Relaxed structures: PbZr0.75Ti0.25O3/Sr0.5Pb0.5Hf0.75Ti0.25O3 on PbZr0.75Ti0.25O3(001)

Each layer is strained to the substrate's lattice, and an alloy is one ordered cell. In a superlattice, the layers' middles were held while the interfaces relaxed.

Bulk Sr0.5Pb0.5Hf0.75Ti0.25O3, strained in its (001) plane, started from a⁻a⁻c⁻ tilts (Sr0.5Pb0.5Hf0.75Ti0.25O3), relaxed in r2SCAN:
{"group": "P-1", "cell": {"a": 5.775, "b": 5.775, "c": 8.072, "alpha": 90.03, "beta": 90.16, "gamma": 90.0}, "sites": [["Hf", "1a", 0, 0, 0], ["Hf", "1b", 0, 0, 0.5], ["Hf", "1e", 0.5, 0.5, 0], ["O", "2i", 0.0641, 0.9908, 0.7491], ["O", "2i", 0.221, 0.7201, 0.0391], ["O", "2i", 0.2494, 0.7369, 0.4662], ["O", "2i", 0.2695, 0.2434, 0.4725], ["O", "2i", 0.2872, 0.2138, 0.0287], ["O", "2i", 0.4455, 0.4984, 0.7412], ["Pb", "2i", 0.0138, 0.4943, 0.2583], ["Sr", "2i", 0.4986, 0.9848, 0.2558], ["Ti", "1h", 0.5, 0.5, 0.5]]}

A superlattice of the two layers (10 Hf, 72 O, 17 Pb, 7 Sr, 6 Ti and 8 Zr atoms), relaxed in r2SCAN:
120
Lattice="5.775 0 0 0 5.775 0 0.093 -0.0664 48.7449" pbc="T T T"
Zr 5.772 0.043 0.002
O 4.085 1.191 0.115
O 4.621 4.037 0.16
Pb 2.77 5.569 2.044
O 2.801 2.984 2.108
Pb 5.516 2.989 2.145
O 0.335 5.69 2.053
O 4.424 4.265 3.867
O 4.332 1.525 3.974
Zr 5.745 0.06 4.088
Ti 2.83 2.855 4.092
O 1.525 1.541 4.268
O 1.625 4.374 4.261
O 3.219 3.027 6.07
Pb 5.678 3 6.068
Pb 2.845 5.62 6.062
O 5.53 5.6 6.128
O 1.166 1.711 7.953
O 1.735 4.593 7.954
Zr 2.894 2.868 8.187
Zr 5.782 5.756 8.187
O 4.053 1.144 8.42
O 4.622 4.026 8.421
O 0.352 -0.004 10.24
Pb 5.773 2.834 10.301
O 2.589 2.893 10.305
Pb 2.897 5.701 10.298
O 4.246 1.413 12.053
O 4.344 4.21 12.053
Ti 2.897 2.859 12.281
Zr 5.785 5.746 12.281
O 1.45 1.508 12.508
O 1.549 4.305 12.508
Pb 2.897 0.017 14.263
O 3.206 2.825 14.256
Pb 5.796 2.884 14.26
O 5.443 5.721 14.321
O 1.142 1.708 16.168
O 1.72 4.559 16.166
Zr 2.924 2.873 16.367
Zr 5.781 5.716 16.372
O 4.013 1.089 16.54
O 4.64 3.984 16.581
O 0.251 0.136 18.437
Pb 2.94 0.149 18.496
Pb 0.168 2.695 18.459
O 2.575 2.668 18.487
O 4.181 1.341 20.312
O 4.264 4.196 20.288
Ti 2.995 2.852 20.533
Zr 5.799 5.664 20.499
O 1.489 4.224 20.7
O 1.411 1.422 20.78
Sr 2.896 -0.009 22.442
Pb 0.215 2.756 22.433
O 3.165 2.81 22.439
O 5.397 5.718 22.51
O 1.396 1.456 24.2
O 1.613 4.397 24.251
Hf 2.909 2.821 24.546
Hf 5.804 5.698 24.534
O 4.23 1.254 24.819
O 4.434 4.182 24.876
O 2.639 2.828 26.634
Pb 5.611 2.827 26.615
O 0.436 5.712 26.556
Sr 2.937 5.66 26.605
O 4.304 1.347 28.339
O 4.408 4.19 28.286
Hf 5.81 -0.036 28.554
Ti 2.862 2.845 28.567
O 1.526 1.443 28.832
O 1.634 4.307 28.803
O 3.289 2.814 30.522
Pb 5.805 2.923 30.526
Sr 2.919 0.047 30.552
O 5.456 5.602 30.574
O 1.323 1.558 32.287
O 1.704 4.482 32.371
Hf 2.934 2.83 32.603
Hf 5.822 5.717 32.603
O 4.165 1.177 32.835
O 4.545 4.102 32.919
O 0.424 -0.006 34.628
O 2.625 2.838 34.692
Pb 5.748 2.795 34.688
Sr 2.948 5.628 34.667
O 4.276 1.345 36.416
O 4.393 4.195 36.366
Ti 2.946 2.827 36.638
Hf 5.833 5.715 36.638
O 1.499 1.46 36.911
O 1.616 4.31 36.861
Sr 2.944 0.027 38.61
O 3.267 2.817 38.585
Pb 0.143 2.86 38.589
O 5.468 5.661 38.649
O 1.38 1.52 40.341
O 1.697 4.45 40.41
Hf 5.845 -0.042 40.668
Hf 2.942 2.833 40.656
O 4.206 1.195 40.899
O 4.537 4.129 40.975
O 0.453 5.663 42.687
O 2.746 2.824 42.759
Pb 5.639 2.916 42.766
Sr 2.972 5.676 42.752
O 4.47 4.194 44.441
O 4.366 1.349 44.527
Hf 0.091 0.002 44.681
Ti 2.869 2.849 44.68
O 1.621 1.406 44.913
O 1.692 4.302 44.878
Sr 2.974 0.031 46.673
O 3.293 2.856 46.662
Pb 5.687 3.006 46.679
O 5.579 5.512 46.703
O 1.361 1.57 48.457
O 1.862 4.547 48.608
Hf 2.938 2.812 48.731
